Relaxed structures: R-3m RbLuS2(0001) on Cmcm Ta3N5(001)

6 cells of RbLuS2(0001) on 4 of Ta3N5(001), with [11-20] along [100]; the film is strained by −0.2% and −1.9% in the plane and +1.1% along its normal. The learned potential PET-MAD placed the film on the substrate, for up to three pairs of terminations. DFT then relaxed up to 6 Å on each side of the interface, with the rest of the substrate held and the rest of the film rigid, and the same atoms of each slab alone.

The strained slab of R-3m RbLuS2(0001) alone (18 Lu, 18 Rb and 36 S atoms), relaxed in r2SCAN+rVV10:
72
Lattice="3.874 0 0 0 20.4808 0 0 0 35.84" pbc="T T F"
Rb 2.006 0.54 6.772
Rb 2.006 7.367 6.773
Rb 2.006 14.193 6.772
S 0.069 1.712 8.806
S 2.006 5.112 8.807
S 0.069 8.539 8.805
S 2.006 11.939 8.807
S 0.069 15.366 8.805
S 2.006 18.766 8.807
Lu 2.006 2.873 10.253
Lu 0.069 6.243 10.272
Lu 2.006 9.7 10.252
Lu 0.069 13.07 10.272
Lu 2.006 16.527 10.252
Lu 0.069 19.897 10.272
S 2.006 0.592 11.712
S 0.069 3.987 11.719
S 2.006 7.419 11.712
S 0.069 10.814 11.719
S 2.006 14.246 11.712
S 0.069 17.641 11.719
Rb 0.069 1.742 14.079
Rb 2.006 5.155 14.079
Rb 0.069 8.569 14.079
Rb 2.006 11.982 14.079
Rb 0.069 15.396 14.079
Rb 2.006 18.809 14.079
S 2.005 2.876 16.464
S 0.068 6.29 16.464
S 2.005 9.703 16.464
S 0.068 13.117 16.464
S 2.005 16.53 16.464
S 0.068 19.944 16.464
Lu 2.006 0.604 17.923
Lu 0.069 4.017 17.923
Lu 2.006 7.431 17.923
Lu 0.069 10.844 17.923
Lu 2.006 14.258 17.923
Lu 0.069 17.671 17.923
S 0.069 1.745 19.381
S 2.006 5.159 19.381
S 0.069 8.572 19.381
S 2.006 11.986 19.381
S 0.069 15.399 19.381
S 2.006 18.813 19.381
Rb 2.006 2.88 21.764
Rb 0.069 6.293 21.764
Rb 2.006 9.707 21.764
Rb 0.069 13.12 21.764
Rb 2.006 16.534 21.764
Rb 0.069 19.947 21.764
S 2.004 0.612 24.083
S 0.067 4.042 24.081
S 2.004 7.439 24.083
S 0.067 10.869 24.081
S 2.004 14.266 24.083
S 0.067 17.696 24.081
Lu 0.065 1.784 25.548
Lu 0.065 8.611 25.548
Lu 0.065 15.438 25.548
Lu 2.002 5.164 25.567
Lu 2.002 11.991 25.567
Lu 2.002 18.818 25.567
S 2.005 2.916 27.016
S 0.067 6.319 27.023
S 2.005 9.743 27.016
S 0.067 13.146 27.023
S 2.005 16.57 27.016
S 0.067 19.973 27.023
Rb 2.006 0.668 29.103
Rb 2.006 7.495 29.103
Rb 2.006 14.322 29.103
